Relaxed structures from a DFT study of (1,5-cyclooctadiene)dimethylplatinum adsorbed on bare Cu(111)

They can include metastable forms and reference structures, such as a clean host or a free molecule. Learned potentials proposed many of the starting structures, and made any amorphous part.

A slab (C10Cu64H18Pt), relaxed in r2SCAN+rVV10 with the first 32 atoms held:
93
Lattice="10.07 0 0 -5.035 8.7209 0 0 0 27" pbc="T T F"
Cu 0 1.454 5
Cu 2.518 1.454 5
Cu 5.035 1.454 5
Cu 7.553 1.454 5
Cu -1.259 3.634 5
Cu 1.259 3.634 5
Cu 3.776 3.634 5
Cu 6.294 3.634 5
Cu -2.518 5.814 5
Cu 0 5.814 5
Cu 2.518 5.814 5
Cu 5.035 5.814 5
Cu -3.776 7.994 5
Cu -1.259 7.994 5
Cu 1.259 7.994 5
Cu 3.776 7.994 5
Cu 1.259 0.727 7.056
Cu 3.776 0.727 7.056
Cu 6.294 0.727 7.056
Cu 8.811 0.727 7.056
Cu 0 2.907 7.056
Cu 2.518 2.907 7.056
Cu 5.035 2.907 7.056
Cu 7.553 2.907 7.056
Cu -1.259 5.087 7.056
Cu 1.259 5.087 7.056
Cu 3.776 5.087 7.056
Cu 6.294 5.087 7.056
Cu -2.518 7.267 7.056
Cu 0 7.267 7.056
Cu 2.518 7.267 7.056
Cu 5.035 7.267 7.056
Cu 2.477 0.025 9.09
Cu 4.998 0.023 9.091
Cu 7.517 0.024 9.091
Cu 10.032 0.027 9.101
Cu 1.219 2.206 9.118
Cu 3.74 2.204 9.096
Cu 6.256 2.206 9.091
Cu 8.776 2.202 9.107
Cu -0.035 4.378 9.106
Cu 2.473 4.376 9.109
Cu 4.998 4.383 9.093
Cu 7.517 4.38 9.096
Cu -1.297 6.561 9.089
Cu 1.223 6.563 9.091
Cu 3.742 6.559 9.091
Cu 6.254 6.56 9.089
Cu -0.052 1.478 11.145
Cu 2.485 1.476 11.121
Cu 4.995 1.482 11.125
Cu 7.491 1.481 11.117
Cu -1.311 3.669 11.139
Cu 3.736 3.667 11.123
Cu 6.246 3.663 11.129
Cu -2.57 5.843 11.12
Cu -0.049 5.845 11.107
Cu 2.477 5.841 11.12
Cu 4.989 5.84 11.132
Cu -3.818 8.01 11.113
Cu -1.306 8.024 11.109
Cu 1.213 8.027 11.114
Cu 3.72 8.01 11.115
Cu 1.201 3.668 11.184
H 0.184 6.48 13.138
H 0.274 0.878 13.152
H 2.384 1.651 13.378
H 8.726 1.421 13.69
H -2.098 3.95 13.746
H 3.087 3.218 13.841
H -1.989 6.287 13.807
C -0.282 1.393 13.956
H 2.092 5.393 13.965
C 2.354 2.456 14.127
C 0.114 6.318 14.228
Pt 0.476 3.24 14.447
C -1.508 4.36 14.565
C 1.211 5.366 14.605
C -1.315 5.858 14.559
H 0.307 7.309 14.662
H -0.168 0.741 14.834
H 2.683 2.009 15.075
H -1.637 6.264 15.522
H 8.25 2.589 15.679
C -1.326 3.556 15.678
C 1.31 4.75 15.84
H 2.266 4.314 16.116
H -0.049 6.032 16.874
C -0.826 4.007 17.026
C 0.336 5.016 16.969
H -0.496 3.116 17.565
H -1.656 4.428 17.61
H 0.875 4.979 17.918

A slab (C10Cu64H18Pt), relaxed in r2SCAN+rVV10 with the first 32 atoms held:
93
Lattice="10.07 0 0 -5.035 8.7209 0 0 0 27" pbc="T T F"
Cu 0 1.454 5
Cu 2.518 1.454 5
Cu 5.035 1.454 5
Cu 7.553 1.454 5
Cu -1.259 3.634 5
Cu 1.259 3.634 5
Cu 3.776 3.634 5
Cu 6.294 3.634 5
Cu -2.518 5.814 5
Cu 0 5.814 5
Cu 2.518 5.814 5
Cu 5.035 5.814 5
Cu -3.776 7.994 5
Cu -1.259 7.994 5
Cu 1.259 7.994 5
Cu 3.776 7.994 5
Cu 1.259 0.727 7.056
Cu 3.776 0.727 7.056
Cu 6.294 0.727 7.056
Cu 8.811 0.727 7.056
Cu 0 2.907 7.056
Cu 2.518 2.907 7.056
Cu 5.035 2.907 7.056
Cu 7.553 2.907 7.056
Cu -1.259 5.087 7.056
Cu 1.259 5.087 7.056
Cu 3.776 5.087 7.056
Cu 6.294 5.087 7.056
Cu -2.518 7.267 7.056
Cu 0 7.267 7.056
Cu 2.518 7.267 7.056
Cu 5.035 7.267 7.056
Cu 2.477 0.019 9.091
Cu 4.996 0.021 9.092
Cu 7.516 0.022 9.092
Cu 10.032 0.023 9.096
Cu 1.219 2.204 9.104
Cu 3.736 2.204 9.091
Cu 6.255 2.204 9.089
Cu 8.775 2.208 9.105
Cu -0.041 4.38 9.12
Cu 2.475 4.381 9.099
Cu 4.998 4.387 9.088
Cu 7.524 4.38 9.108
Cu -1.298 6.562 9.098
Cu 1.219 6.558 9.093
Cu 3.741 6.562 9.091
Cu 6.255 6.563 9.094
Cu -0.054 1.474 11.133
Cu 2.475 1.47 11.117
Cu 4.981 1.481 11.111
Cu 7.501 1.481 11.107
Cu 1.218 3.659 11.139
Cu 3.742 3.662 11.114
Cu 6.241 3.672 11.113
Cu -2.576 5.846 11.123
Cu 4.986 5.845 11.133
Cu -0.05 5.857 11.126
Cu 2.476 5.851 11.116
Cu -3.826 8.023 11.13
Cu -1.311 8.029 11.126
Cu 1.21 8.022 11.114
Cu 3.728 8.019 11.124
Cu -1.311 3.65 11.188
H 6.546 1.638 13.143
H 1.514 4.078 13.175
H -0.091 5.644 13.346
H 1.68 2.365 13.673
H -0.297 0.622 13.768
H 2.569 8.46 13.846
H -1.796 5.644 13.856
C 1.273 3.34 13.963
H 6.718 3.83 13.963
C -0.792 5.293 14.118
C 6.703 1.647 14.234
Pt -0.723 3.263 14.454
C 7.713 0.541 14.585
C 9.156 0.99 14.587
C 7.107 3.043 14.609
H 5.716 1.412 14.657
H 1.822 3.689 14.848
H -0.491 5.785 15.053
H 7.476 0.096 15.555
C -0.26 1.498 15.695
H 0.825 1.454 15.698
C 7.624 3.399 15.842
H -2.45 4.451 16.111
H 7.023 1.638 16.892
C -0.882 1.772 17.041
C 7.788 2.41 16.98
H 9.148 0.845 17.629
H -0.209 2.445 17.579
H 7.598 2.924 17.924

A slab (C10Cu64H18Pt), relaxed in r2SCAN+rVV10 with the first 32 atoms held:
93
Lattice="10.07 0 0 -5.035 8.7209 0 0 0 27" pbc="T T F"
Cu 0 1.454 5
Cu 2.518 1.454 5
Cu 5.035 1.454 5
Cu 7.553 1.454 5
Cu -1.259 3.634 5
Cu 1.259 3.634 5
Cu 3.776 3.634 5
Cu 6.294 3.634 5
Cu -2.518 5.814 5
Cu 0 5.814 5
Cu 2.518 5.814 5
Cu 5.035 5.814 5
Cu -3.776 7.994 5
Cu -1.259 7.994 5
Cu 1.259 7.994 5
Cu 3.776 7.994 5
Cu 1.259 0.727 7.056
Cu 3.776 0.727 7.056
Cu 6.294 0.727 7.056
Cu 8.811 0.727 7.056
Cu 0 2.907 7.056
Cu 2.518 2.907 7.056
Cu 5.035 2.907 7.056
Cu 7.553 2.907 7.056
Cu -1.259 5.087 7.056
Cu 1.259 5.087 7.056
Cu 3.776 5.087 7.056
Cu 6.294 5.087 7.056
Cu -2.518 7.267 7.056
Cu 0 7.267 7.056
Cu 2.518 7.267 7.056
Cu 5.035 7.267 7.056
Cu 2.48 0.02 9.1
Cu 4.995 0.019 9.104
Cu 7.513 0.016 9.093
Cu 10.033 0.021 9.086
Cu 1.22 2.203 9.089
Cu 3.737 2.202 9.093
Cu 6.255 2.203 9.09
Cu 8.775 2.203 9.089
Cu -0.038 4.391 9.107
Cu 2.48 4.381 9.09
Cu 4.993 4.384 9.093
Cu 7.512 4.383 9.093
Cu -1.291 6.561 9.119
Cu 1.212 6.559 9.117
Cu 3.737 6.562 9.094
Cu 6.256 6.562 9.095
Cu -0.043 1.476 11.114
Cu 2.465 1.49 11.122
Cu 4.984 1.493 11.119
Cu 7.504 1.482 11.105
Cu -1.311 3.661 11.108
Cu 1.214 3.66 11.119
Cu 3.726 3.662 11.133
Cu 6.234 3.663 11.117
Cu -2.578 5.838 11.127
Cu 2.48 5.83 11.114
Cu 4.987 5.84 11.133
Cu -3.834 8.021 11.123
Cu -1.317 8.027 11.137
Cu 1.218 8.029 11.124
Cu 3.738 8.024 11.117
Cu -0.06 5.83 11.209
H -1.806 3.175 13.13
H 1.136 8.039 13.248
H -1.099 8.353 13.272
H 2.207 6.643 13.58
H 1.481 4.044 13.697
H 0.12 2.141 13.794
H -2.811 5.122 13.972
C 1.355 7.222 13.957
H -2.492 7.479 13.959
C -1.436 7.723 14.112
C -1.655 3.27 14.22
Pt -0.275 6.054 14.423
C -0.204 2.875 14.542
C 0.777 4.024 14.529
C -2.051 4.665 14.602
H 7.715 2.542 14.653
H 1.672 7.716 14.886
H -1.352 8.355 15.006
H -0.149 2.368 15.508
C 1.084 4.8 15.632
H 2.028 5.337 15.616
C -1.777 5.238 15.832
H -2.334 6.127 16.113
H -1.32 3.427 16.871
C -1.088 4.49 16.955
C 0.437 4.704 16.99
H 0.653 5.635 17.521
H 0.911 3.903 17.573
H -1.507 4.821 17.908

A slab (C10Cu64H18Pt), relaxed in r2SCAN+rVV10 with the first 32 atoms held:
93
Lattice="10.07 0 0 -5.035 8.7209 0 0 0 27" pbc="T T F"
Cu 0 1.454 5
Cu 2.518 1.454 5
Cu 5.035 1.454 5
Cu 7.553 1.454 5
Cu -1.259 3.634 5
Cu 1.259 3.634 5
Cu 3.776 3.634 5
Cu 6.294 3.634 5
Cu -2.518 5.814 5
Cu 0 5.814 5
Cu 2.518 5.814 5
Cu 5.035 5.814 5
Cu -3.776 7.994 5
Cu -1.259 7.994 5
Cu 1.259 7.994 5
Cu 3.776 7.994 5
Cu 1.259 0.727 7.056
Cu 3.776 0.727 7.056
Cu 6.294 0.727 7.056
Cu 8.811 0.727 7.056
Cu 0 2.907 7.056
Cu 2.518 2.907 7.056
Cu 5.035 2.907 7.056
Cu 7.553 2.907 7.056
Cu -1.259 5.087 7.056
Cu 1.259 5.087 7.056
Cu 3.776 5.087 7.056
Cu 6.294 5.087 7.056
Cu -2.518 7.267 7.056
Cu 0 7.267 7.056
Cu 2.518 7.267 7.056
Cu 5.035 7.267 7.056
Cu 2.479 0.027 9.088
Cu 5.001 0.021 9.101
Cu 7.513 0.021 9.107
Cu 10.028 0.021 9.097
Cu 1.221 2.203 9.093
Cu 3.734 2.202 9.09
Cu 6.255 2.2 9.091
Cu 8.777 2.203 9.092
Cu -0.037 4.382 9.099
Cu 2.477 4.392 9.107
Cu 4.996 4.381 9.089
Cu 7.515 4.382 9.093
Cu -1.292 6.564 9.092
Cu 1.223 6.564 9.118
Cu 3.732 6.564 9.104
Cu 6.255 6.565 9.088
Cu -0.047 1.483 11.13
Cu 2.466 1.483 11.131
Cu 4.979 1.497 11.113
Cu 7.51 1.495 11.116
Cu -1.31 3.657 11.128
Cu 1.212 3.655 11.124
Cu 3.723 3.658 11.12
Cu 6.246 3.659 11.115
Cu -2.565 5.842 11.109
Cu -0.06 5.835 11.125
Cu 4.988 5.841 11.103
Cu -3.821 8.028 11.118
Cu -1.321 8.024 11.111
Cu 1.211 8.027 11.145
Cu 3.733 8.024 11.142
Cu 2.477 5.849 11.179
H 5.39 5.466 13.14
H 0.456 8.176 13.181
H 0.108 5.954 13.383
H 6.776 0.589 13.692
H 4.319 8.713 13.732
H -3.775 7.458 13.788
H 1.114 4.571 13.873
H 3.493 4.363 13.974
C 1.191 8.404 13.972
C 0.815 5.59 14.143
C 5.282 5.618 14.229
Pt 2.428 6.833 14.453
C 5.592 7.091 14.546
C 3.911 5.142 14.61
C 4.386 8.001 14.554
H 6.046 4.962 14.669
H 0.587 8.634 14.86
H 0.259 5.543 15.089
H -3.96 7.175 15.506
H 8.045 0.436 15.67
C 3.604 8.247 15.67
C 3.333 5.367 15.848
H 2.481 4.757 16.131
H 5.128 5.915 16.87
C 4.055 6.087 16.969
C 3.757 7.597 17.021
H 2.824 7.756 17.566
H 4.539 8.11 17.596
H 3.761 5.641 17.922

A slab (C10Cu64H18Pt), relaxed in rev-vdW-DF2 with the first 32 atoms held:
93
Lattice="10.204 0 0 -5.102 8.8369 0 0 0 27.3591" pbc="T T F"
Cu 0 1.473 5.066
Cu 2.551 1.473 5.066
Cu 5.102 1.473 5.066
Cu 7.653 1.473 5.066
Cu -1.276 3.682 5.066
Cu 1.276 3.682 5.066
Cu 3.826 3.682 5.066
Cu 6.378 3.682 5.066
Cu -2.551 5.891 5.066
Cu 0 5.891 5.066
Cu 2.551 5.891 5.066
Cu 5.102 5.891 5.066
Cu -3.826 8.1 5.066
Cu -1.276 8.1 5.066
Cu 1.276 8.1 5.066
Cu 3.826 8.1 5.066
Cu 1.276 0.737 7.15
Cu 3.826 0.737 7.15
Cu 6.378 0.737 7.15
Cu 8.928 0.737 7.15
Cu 0 2.946 7.15
Cu 2.551 2.946 7.15
Cu 5.102 2.946 7.15
Cu 7.653 2.946 7.15
Cu -1.276 5.155 7.15
Cu 1.276 5.155 7.15
Cu 3.826 5.155 7.15
Cu 6.378 5.155 7.15
Cu -2.551 7.364 7.15
Cu 0 7.364 7.15
Cu 2.552 7.364 7.15
Cu 5.102 7.364 7.15
Cu 2.515 0.02 9.216
Cu 5.066 0.019 9.221
Cu 7.617 0.016 9.213
Cu 10.17 0.019 9.208
Cu 1.24 2.23 9.209
Cu 3.79 2.23 9.214
Cu 6.342 2.231 9.212
Cu 8.895 2.23 9.208
Cu -0.034 4.446 9.221
Cu 2.518 4.438 9.209
Cu 5.064 4.44 9.214
Cu 7.616 4.439 9.212
Cu -1.306 6.646 9.231
Cu 1.234 6.646 9.231
Cu 3.791 6.647 9.214
Cu 6.342 6.648 9.215
Cu -0.038 1.494 11.264
Cu 2.505 1.504 11.274
Cu 5.057 1.508 11.271
Cu 7.611 1.499 11.26
Cu -1.32 3.707 11.255
Cu 1.237 3.707 11.265
Cu 3.782 3.708 11.283
Cu 6.327 3.708 11.272
Cu -2.603 5.914 11.275
Cu -0.049 5.91 11.335
Cu 2.516 5.908 11.266
Cu 5.059 5.915 11.284
Cu -3.877 8.125 11.274
Cu -1.327 8.13 11.276
Cu 1.237 8.132 11.273
Cu 3.791 8.126 11.27
H -1.546 3.374 13.388
H 1.047 8.221 13.494
H -1.243 8.379 13.537
H 2.221 6.932 13.935
H 1.66 4.382 14.028
H 0.424 2.38 14.051
C 1.331 7.489 14.277
H -2.708 5.187 14.351
H -2.545 7.542 14.438
C -1.424 3.4 14.492
C -1.484 7.839 14.475
C 0.046 3.072 14.824
Pt -0.222 6.242 14.824
H 8.112 2.598 14.864
C 0.958 4.282 14.865
C -1.91 4.745 14.959
H 1.617 8.084 15.166
H -1.348 8.569 15.294
H 0.116 2.528 15.779
C 1.218 5.034 16.005
H 2.133 5.635 16.012
C -1.671 5.278 16.221
H -2.291 6.12 16.542
H -1.099 3.449 17.195
C -0.933 4.529 17.317
C 0.581 4.837 17.361
H 1.109 4.037 17.914
H 0.741 5.762 17.938
H -1.373 4.798 18.289

A slab (C10Cu64H18Pt), relaxed in vdW-DF2 with the first 32 atoms held:
93
Lattice="10.6168 0 0 -5.3084 9.1944 0 0 0 28.4661" pbc="T T F"
Cu 0 1.533 5.271
Cu 2.655 1.533 5.271
Cu 5.308 1.533 5.271
Cu 7.963 1.533 5.271
Cu -1.327 3.831 5.271
Cu 1.327 3.831 5.271
Cu 3.981 3.831 5.271
Cu 6.636 3.831 5.271
Cu -2.655 6.13 5.271
Cu 0 6.13 5.271
Cu 2.655 6.13 5.271
Cu 5.308 6.13 5.271
Cu -3.981 8.428 5.271
Cu -1.327 8.428 5.271
Cu 1.327 8.428 5.271
Cu 3.981 8.428 5.271
Cu 1.327 0.766 7.439
Cu 3.981 0.766 7.439
Cu 6.636 0.766 7.439
Cu 9.289 0.766 7.439
Cu 0 3.065 7.439
Cu 2.655 3.065 7.439
Cu 5.308 3.065 7.439
Cu 7.963 3.065 7.439
Cu -1.327 5.363 7.439
Cu 1.327 5.363 7.439
Cu 3.981 5.363 7.439
Cu 6.636 5.363 7.439
Cu -2.655 7.662 7.439
Cu 0 7.662 7.439
Cu 2.655 7.662 7.439
Cu 5.308 7.662 7.439
Cu 2.63 0.014 9.589
Cu 5.283 0.015 9.59
Cu 7.941 0.012 9.585
Cu 10.595 0.013 9.583
Cu 1.305 2.312 9.583
Cu 3.957 2.314 9.588
Cu 6.612 2.314 9.586
Cu 9.268 2.312 9.583
Cu -0.022 4.616 9.588
Cu 2.634 4.611 9.582
Cu 5.283 4.613 9.588
Cu 7.937 4.613 9.585
Cu -1.349 6.91 9.596
Cu 1.301 6.909 9.596
Cu 3.959 6.91 9.587
Cu 6.611 6.911 9.588
Cu -0.018 1.544 11.734
Cu 7.94 1.548 11.732
Cu 2.63 1.551 11.746
Cu 5.284 1.554 11.742
Cu -1.352 3.847 11.72
Cu 1.31 3.845 11.73
Cu 6.608 3.847 11.742
Cu -2.684 6.144 11.741
Cu 2.638 6.138 11.732
Cu -4.007 8.443 11.747
Cu -1.356 8.447 11.741
Cu 3.964 8.445 11.738
Cu 1.306 8.45 11.729
Cu 3.958 3.846 11.751
Cu -0.025 6.139 11.769
Cu 5.286 6.144 11.751
H -1.389 3.707 14.165
H -1.264 8.345 14.353
H 1.266 8.369 14.36
H 2.402 7.05 14.741
H 0.51 2.503 14.769
H 1.831 4.453 14.875
C 1.573 7.652 15.128
C -1.302 3.577 15.25
H -2.58 5.369 15.348
C -1.279 8.077 15.416
H 8.635 2.75 15.501
C 0.164 3.156 15.576
C 1.153 4.313 15.711
H -2.311 7.856 15.704
Pt -0.019 6.428 15.757
C -1.788 4.863 15.894
H 1.925 8.22 15.997
H -0.922 8.939 15.986
H 0.186 2.552 16.486
C 1.442 4.981 16.885
H 2.356 5.567 16.915
C -1.524 5.281 17.185
H -2.11 6.106 17.576
H -0.92 3.407 18.061
C -0.741 4.472 18.221
C 0.797 4.751 18.245
H 1.302 3.923 18.76
H 0.981 5.643 18.849
H -1.138 4.703 19.212

The free adsorbate (C10H18Pt), relaxed in rev-vdW-DF2:
29
C10H18Pt
Pt 0.166 0.64 -0.788
C 0.885 0.494 -2.719
H 1.899 0.926 -2.754
H 0.943 -0.551 -3.064
H 0.261 1.065 -3.422
C -0.09 2.653 -1.174
H 0.769 3.071 -1.72
H -0.241 3.236 -0.251
H -0.98 2.779 -1.812
C -1.291 -1.821 0.479
C -2.099 -0.551 0.831
C -1.272 0.71 0.899
C 0.003 0.825 1.446
C 0.755 -0.296 2.139
C 1.686 -1.083 1.189
C 1.134 -1.27 -0.204
C -0.187 -1.565 -0.529
H -1.982 -2.569 0.064
H -0.869 -2.272 1.388
H -2.869 -0.396 0.059
H -2.646 -0.704 1.78
H -1.833 1.635 0.736
H 0.368 1.837 1.646
H 0.042 -0.975 2.628
H 1.365 0.134 2.947
H 1.937 -2.064 1.635
H 2.638 -0.539 1.095
H 1.89 -1.439 -0.977
H -0.382 -1.911 -1.548

The free adsorbate (C10H18Pt), relaxed in vdW-DF2:
29
C10H18Pt
Pt 0.175 0.688 -0.849
C 0.905 0.532 -2.816
H 1.922 0.934 -2.845
H 0.929 -0.511 -3.143
H 0.289 1.109 -3.508
C -0.077 2.741 -1.232
H 0.792 3.151 -1.749
H -0.236 3.296 -0.303
H -0.952 2.873 -1.876
C -1.309 -1.859 0.497
C -2.118 -0.57 0.847
C -1.293 0.703 0.969
C -0.03 0.825 1.521
C 0.761 -0.305 2.18
C 1.697 -1.093 1.209
C 1.133 -1.338 -0.183
C -0.177 -1.644 -0.506
H -2.006 -2.589 0.079
H -0.912 -2.308 1.409
H -2.862 -0.402 0.065
H -2.681 -0.74 1.774
H -1.855 1.617 0.802
H 0.331 1.828 1.718
H 0.075 -0.994 2.675
H 1.382 0.125 2.969
H 1.974 -2.049 1.674
H 2.627 -0.532 1.089
H 1.886 -1.498 -0.948
H -0.372 -1.99 -1.515
